Relaxed structures: F-43m BP(110) on C2/m As2Te3(201)

7 cells of BP(110) on 2 of As2Te3(201), with [1-1-1] along [010]; the film is strained by +4.1% and −1.9% in the plane and −0.5% along its normal. The learned potential PET-MAD placed the film on the substrate, for up to three pairs of terminations. DFT then relaxed up to 6 Å on each side of the interface, with the rest of the substrate held and the rest of the film rigid, and the same atoms of each slab alone.

The interface (32 As, 98 B, 98 P and 48 Te atoms), relaxed in r2SCAN+rVV10:
276
Lattice="-8.0433 0 0 -2.0108 -12.8839 0 0 0 57.6" pbc="T T F"
Te -6.025 -12.171 6.533
Te -2.004 -12.171 6.533
Te -8.037 -8.785 7.091
Te -4.016 -8.785 7.091
Te -6.038 -5.152 7.791
Te -2.016 -5.152 7.791
As -8.032 -1.547 7.836
As -4.01 -1.547 7.836
As -8.045 -11.185 8.376
As -4.023 -11.185 8.376
As -6.035 -8.048 8.972
As -2.014 -8.048 8.972
As -8.04 -4.759 9.573
As -4.018 -4.759 9.573
Te -6.021 -1.137 9.579
Te -2 -1.137 9.579
Te -6.026 -10.426 10.267
Te -2.005 -10.426 10.267
Te -8.038 -7.056 10.86
Te -4.016 -7.056 10.86
Te -6.033 -3.829 12.18
Te -2.011 -3.829 12.18
Te -8.043 -0.462 12.823
Te -4.022 -0.462 12.823
As -6.032 -6.161 13.418
As -2.011 -6.161 13.418
Te -8.043 -9.829 13.564
Te -4.022 -9.829 13.564
As -8.043 -2.903 14.101
As -4.022 -2.903 14.101
As -8.043 -12.614 14.672
As -4.022 -12.614 14.672
Te -8.043 -5.688 15.209
Te -4.022 -5.688 15.209
As -6.033 -9.356 15.355
As -2.011 -9.356 15.355
Te -6.033 -2.171 15.95
Te -2.011 -2.171 15.95
Te -6.032 -11.688 16.593
Te -2.011 -11.688 16.593
Te -8.043 -8.456 17.861
Te -4.022 -8.456 17.861
Te -6.032 -5.089 18.504
Te -2.011 -5.089 18.504
As -8.043 -10.788 19.099
As -4.022 -10.788 19.099
Te -8.043 -1.572 19.245
Te -4.022 -1.572 19.245
As -6.032 -7.53 19.782
As -2.011 -7.53 19.782
As -8.043 -4.357 20.353
As -4.022 -4.357 20.353
Te -6.032 -10.315 20.89
Te -2.011 -10.315 20.89
As -6.032 -1.099 21.035
As -2.011 -1.099 21.035
Te -8.043 -6.798 21.631
Te -4.022 -6.798 21.631
Te -6.032 -3.431 22.274
Te -2.011 -3.431 22.274
Te -3.978 -0.157 23.473
Te -2.147 -12.867 23.769
Te -8.264 -9.62 23.822
Te -4.17 -9.376 24.31
As -3.982 -2.32 24.915
As -8.036 -2.369 25.044
As -8.164 -11.895 25.242
Te -6.559 -6.146 25.193
As -6.424 -8.785 25.599
As -4.055 -11.876 25.762
Te -2.587 -5.527 26.264
As -2.179 -8.567 26.369
Te -6.008 -1.85 26.693
Te -1.974 -1.755 26.79
Te -1.908 -11.185 27.224
As -8.102 -5.341 27.195
Te -4.329 -8.595 27.996
Te -6.051 -11.394 28.116
As -4.272 -5.879 28.319
Te -8.405 -7.775 28.433
P -2.991 -12.158 30.206
P -8.426 -10.279 30.208
B -6.459 -10.306 30.241
P -8.694 -4.79 30.156
P -6.113 -2.938 30.188
P -3.527 -1.147 30.223
P -5.853 -8.466 30.302
P -3.193 -6.66 30.287
B -1.23 -6.645 30.278
B -3.92 -8.437 30.352
B -9.172 -11.974 30.601
B -6.83 -4.638 30.586
B -4.253 -2.825 30.626
B -1.67 -0.972 30.616
P -5.713 -11.244 31.784
B -3.74 -11.249 31.836
P -3.099 -9.432 31.804
P -5.952 -5.771 31.831
B -3.966 -5.753 31.849
P -3.352 -3.942 31.837
B -1.382 -3.927 31.822
B -6.869 -2.053 31.838
P -0.784 -2.099 31.83
P -6.26 -0.224 31.821
B -4.297 -0.195 31.819
B -9.169 -9.422 31.856
P -8.586 -7.576 31.851
B -6.611 -7.577 31.869
B -9.041 -12.175 33.432
P -2.995 -12.171 33.419
P -8.438 -10.334 33.43
B -6.441 -10.344 33.41
P -5.856 -8.496 33.432
B -3.852 -8.512 33.413
P -3.256 -6.668 33.435
B -1.263 -6.668 33.441
P -8.715 -4.822 33.421
B -6.719 -4.815 33.429
P -6.135 -2.968 33.423
B -4.138 -2.973 33.427
P -3.56 -1.12 33.412
B -1.563 -1.14 33.425
P -5.71 -11.254 35.01
B -3.711 -11.271 35.023
B -9.166 -9.431 35.026
P -3.124 -9.42 35.015
P -8.579 -7.581 35.028
B -6.579 -7.588 35.028
P -5.992 -5.736 35.019
B -3.994 -5.746 35.019
P -3.406 -3.892 35.018
B -1.405 -3.906 35.016
B -6.869 -2.064 35.022
P -0.827 -2.053 35.017
P -6.287 -0.213 35.017
B -4.285 -0.222 35.019
B -9.024 -12.188 36.615
P -2.979 -12.176 36.614
P -8.437 -10.335 36.614
B -6.439 -10.348 36.615
P -5.852 -8.495 36.614
B -3.853 -8.507 36.615
P -3.267 -6.654 36.614
B -1.268 -6.667 36.615
P -8.725 -4.814 36.614
B -6.726 -4.826 36.615
P -6.139 -2.973 36.614
B -4.141 -2.986 36.615
P -3.554 -1.133 36.614
B -1.555 -1.145 36.615
P -5.708 -11.256 38.208
B -3.71 -11.268 38.208
B -9.168 -9.428 38.208
P -3.123 -9.415 38.208
P -8.581 -7.575 38.208
B -6.582 -7.587 38.208
P -5.996 -5.734 38.208
B -3.997 -5.747 38.208
P -3.41 -3.893 38.208
B -1.412 -3.906 38.208
B -6.87 -2.065 38.208
P -0.825 -2.053 38.208
P -6.283 -0.212 38.208
B -4.284 -0.225 38.208
B -9.024 -12.188 39.801
P -2.979 -12.176 39.801
P -8.437 -10.335 39.801
B -6.439 -10.348 39.801
P -5.852 -8.495 39.801
B -3.853 -8.507 39.801
P -3.267 -6.654 39.801
B -1.268 -6.667 39.801
P -8.725 -4.814 39.801
B -6.726 -4.826 39.801
P -6.139 -2.973 39.801
B -4.141 -2.986 39.801
P -3.554 -1.133 39.801
B -1.555 -1.145 39.801
P -5.708 -11.256 41.394
B -3.71 -11.268 41.394
B -9.168 -9.428 41.394
P -3.123 -9.415 41.394
P -8.581 -7.575 41.394
B -6.582 -7.587 41.394
P -5.996 -5.734 41.394
B -3.997 -5.747 41.394
P -3.41 -3.893 41.394
B -1.412 -3.906 41.394
B -6.87 -2.065 41.394
P -0.825 -2.053 41.394
P -6.283 -0.212 41.394
B -4.284 -0.225 41.394
B -9.024 -12.188 42.987
P -2.979 -12.176 42.987
P -8.437 -10.335 42.987
B -6.439 -10.348 42.987
P -5.852 -8.495 42.987
B -3.853 -8.507 42.987
P -3.267 -6.654 42.987
B -1.268 -6.667 42.987
P -8.725 -4.814 42.987
B -6.726 -4.826 42.987
P -6.139 -2.973 42.987
B -4.141 -2.986 42.987
P -3.554 -1.133 42.987
B -1.555 -1.145 42.987
P -5.708 -11.256 44.581
B -3.71 -11.268 44.581
B -9.168 -9.428 44.581
P -3.123 -9.415 44.581
P -8.581 -7.575 44.581
B -6.582 -7.587 44.581
P -5.996 -5.734 44.581
B -3.997 -5.747 44.581
P -3.41 -3.893 44.581
B -1.412 -3.906 44.581
B -6.87 -2.065 44.581
P -0.825 -2.053 44.581
P -6.283 -0.212 44.581
B -4.284 -0.225 44.581
B -9.024 -12.188 46.174
P -2.979 -12.176 46.174
P -8.437 -10.335 46.174
B -6.439 -10.348 46.174
P -5.852 -8.495 46.174
B -3.853 -8.507 46.174
P -3.267 -6.654 46.174
B -1.268 -6.667 46.174
P -8.725 -4.814 46.174
B -6.726 -4.826 46.174
P -6.139 -2.973 46.174
B -4.141 -2.986 46.174
P -3.554 -1.133 46.174
B -1.555 -1.145 46.174
P -5.71 -11.254 47.767
B -3.711 -11.267 47.761
B -9.169 -9.427 47.761
P -3.124 -9.414 47.767
P -8.582 -7.573 47.767
B -6.584 -7.586 47.761
P -5.997 -5.733 47.767
B -3.999 -5.745 47.761
P -3.412 -3.892 47.767
B -1.413 -3.905 47.761
B -6.871 -2.064 47.761
P -0.826 -2.052 47.767
P -6.284 -0.211 47.767
B -4.286 -0.224 47.761
B -9.022 -12.193 49.373
P -2.949 -12.207 49.363
P -8.406 -10.366 49.363
B -6.436 -10.353 49.373
P -5.821 -8.525 49.363
B -3.851 -8.512 49.373
P -3.236 -6.685 49.363
B -1.266 -6.671 49.373
P -8.694 -4.844 49.363
B -6.723 -4.831 49.373
P -6.108 -3.004 49.363
B -4.138 -2.99 49.373
P -3.523 -1.163 49.363
B -1.553 -1.15 49.373
B -3.832 -11.07 50.594
B -9.29 -9.23 50.594
B -6.704 -7.389 50.594
B -4.119 -5.549 50.594
B -1.534 -3.708 50.594
B -6.992 -1.868 50.594
B -4.406 -0.027 50.594
P -5.691 -11.222 51.057
P -3.105 -9.381 51.057
P -8.563 -7.54 51.057
P -5.978 -5.7 51.057
P -3.392 -3.859 51.057
P -0.807 -2.019 51.057
P -6.265 -0.178 51.057

The strained slab of F-43m BP(110) alone (98 B and 98 P atoms), relaxed in r2SCAN+rVV10:
196
Lattice="-8.0433 0 0 -2.0108 -12.8839 0 0 0 34.56" pbc="T T F"
P -2.974 -12.089 6.825
P -8.434 -10.251 6.825
P -5.85 -8.409 6.825
P -3.266 -6.569 6.825
P -8.723 -4.731 6.826
P -6.135 -2.889 6.826
P -3.548 -1.048 6.827
B -9.157 -11.939 7.288
B -6.573 -10.097 7.289
B -3.989 -8.257 7.289
B -1.405 -6.418 7.289
B -6.862 -4.576 7.289
B -4.275 -2.735 7.29
B -1.687 -0.894 7.289
P -5.693 -11.245 8.506
B -3.725 -11.229 8.508
B -9.184 -9.389 8.508
P -3.108 -9.405 8.506
P -8.567 -7.565 8.506
B -6.599 -7.548 8.508
P -5.982 -5.725 8.507
B -4.014 -5.707 8.508
P -3.395 -3.883 8.507
B -1.427 -3.868 8.51
B -6.885 -2.026 8.508
P -0.81 -2.044 8.508
P -6.266 -0.203 8.507
B -4.299 -0.185 8.508
B -9.043 -12.145 10.112
P -2.997 -12.138 10.101
P -8.455 -10.298 10.101
B -6.458 -10.304 10.112
P -5.868 -8.457 10.101
B -3.872 -8.464 10.113
P -3.285 -6.616 10.101
B -1.289 -6.624 10.112
P -8.743 -4.777 10.103
B -6.746 -4.782 10.112
P -6.158 -2.934 10.102
B -4.161 -2.942 10.113
P -3.572 -1.095 10.101
B -1.575 -1.101 10.113
P -5.726 -11.221 11.699
B -3.726 -11.234 11.699
B -9.184 -9.393 11.699
P -3.141 -9.382 11.7
B -6.599 -7.553 11.699
P -8.599 -7.541 11.699
P -6.016 -5.701 11.699
B -4.015 -5.713 11.7
P -3.43 -3.861 11.699
B -1.43 -3.871 11.7
B -6.886 -2.029 11.7
P -0.843 -2.019 11.699
P -6.3 -0.178 11.699
B -4.3 -0.189 11.699
B -9.044 -12.152 13.294
P -3 -12.139 13.294
P -8.458 -10.299 13.294
B -6.459 -10.311 13.294
P -5.872 -8.458 13.294
B -3.874 -8.47 13.294
P -3.287 -6.617 13.294
B -1.288 -6.63 13.294
P -8.745 -4.777 13.294
B -6.746 -4.789 13.294
P -6.16 -2.936 13.294
B -4.161 -2.949 13.294
P -3.574 -1.096 13.294
B -1.575 -1.108 13.294
P -5.729 -11.219 14.887
B -3.73 -11.231 14.887
B -9.188 -9.391 14.887
P -3.143 -9.378 14.887
B -6.603 -7.55 14.887
P -8.601 -7.538 14.887
P -6.016 -5.697 14.887
B -4.017 -5.71 14.887
P -3.431 -3.857 14.887
B -1.432 -3.869 14.887
B -6.89 -2.029 14.887
P -0.845 -2.016 14.887
P -6.303 -0.175 14.887
B -4.304 -0.188 14.887
B -9.044 -12.152 16.481
P -3 -12.139 16.48
P -8.458 -10.299 16.48
B -6.459 -10.311 16.481
P -5.872 -8.458 16.48
B -3.874 -8.47 16.481
P -3.287 -6.617 16.48
B -1.288 -6.63 16.481
P -8.745 -4.777 16.48
B -6.746 -4.789 16.481
P -6.16 -2.936 16.48
B -4.161 -2.949 16.481
P -3.574 -1.096 16.48
B -1.575 -1.108 16.481
P -5.729 -11.219 18.074
B -3.73 -11.231 18.074
B -9.188 -9.391 18.074
P -3.143 -9.378 18.074
B -6.603 -7.55 18.074
P -8.601 -7.538 18.074
P -6.016 -5.697 18.074
B -4.017 -5.71 18.074
P -3.431 -3.857 18.074
B -1.432 -3.869 18.074
B -6.89 -2.029 18.074
P -0.845 -2.016 18.074
P -6.303 -0.175 18.074
B -4.304 -0.188 18.074
B -9.044 -12.152 19.667
P -3 -12.139 19.667
P -8.458 -10.299 19.667
B -6.459 -10.311 19.667
P -5.872 -8.458 19.667
B -3.874 -8.47 19.667
P -3.287 -6.617 19.667
B -1.288 -6.63 19.667
P -8.745 -4.777 19.667
B -6.746 -4.789 19.667
P -6.16 -2.936 19.667
B -4.161 -2.949 19.667
P -3.574 -1.096 19.667
B -1.575 -1.108 19.667
P -5.729 -11.219 21.26
B -3.73 -11.231 21.26
B -9.188 -9.391 21.26
P -3.143 -9.378 21.26
B -6.603 -7.55 21.26
P -8.601 -7.538 21.26
P -6.016 -5.697 21.26
B -4.017 -5.71 21.26
P -3.431 -3.857 21.26
B -1.432 -3.869 21.26
B -6.89 -2.029 21.26
P -0.845 -2.016 21.26
P -6.303 -0.175 21.26
B -4.304 -0.188 21.26
B -9.044 -12.152 22.853
P -3 -12.139 22.853
P -8.458 -10.299 22.853
B -6.459 -10.311 22.853
P -5.872 -8.458 22.853
B -3.874 -8.47 22.853
P -3.287 -6.617 22.853
B -1.288 -6.63 22.853
P -8.745 -4.777 22.853
B -6.746 -4.789 22.853
P -6.16 -2.936 22.853
B -4.161 -2.949 22.853
P -3.574 -1.096 22.853
B -1.575 -1.108 22.853
P -5.73 -11.217 24.447
B -3.732 -11.23 24.44
B -9.19 -9.39 24.44
P -3.145 -9.377 24.447
P -8.603 -7.536 24.447
B -6.604 -7.549 24.44
P -6.017 -5.696 24.447
B -4.019 -5.708 24.44
P -3.432 -3.855 24.447
B -1.434 -3.868 24.44
B -6.892 -2.027 24.44
P -0.847 -2.015 24.447
P -6.304 -0.174 24.447
B -4.306 -0.187 24.44
P -2.969 -12.17 26.043
P -8.427 -10.329 26.043
P -5.841 -8.489 26.043
P -3.256 -6.648 26.043
P -8.714 -4.808 26.043
P -6.129 -2.967 26.043
P -3.543 -1.126 26.043
B -9.042 -12.156 26.052
B -6.457 -10.316 26.052
B -3.871 -8.475 26.052
B -1.286 -6.635 26.052
B -6.744 -4.794 26.052
B -4.158 -2.953 26.052
B -1.573 -1.113 26.052
B -6.437 -12.874 27.273
B -3.852 -11.034 27.273
B -9.31 -9.193 27.273
B -6.724 -7.352 27.273
B -4.139 -5.512 27.273
B -1.554 -3.671 27.273
B -7.012 -1.831 27.273
P -5.711 -11.185 27.737
P -3.125 -9.344 27.737
P -8.583 -7.503 27.737
P -5.998 -5.663 27.737
P -3.413 -3.822 27.737
P -0.827 -1.982 27.737
P -6.285 -0.141 27.737
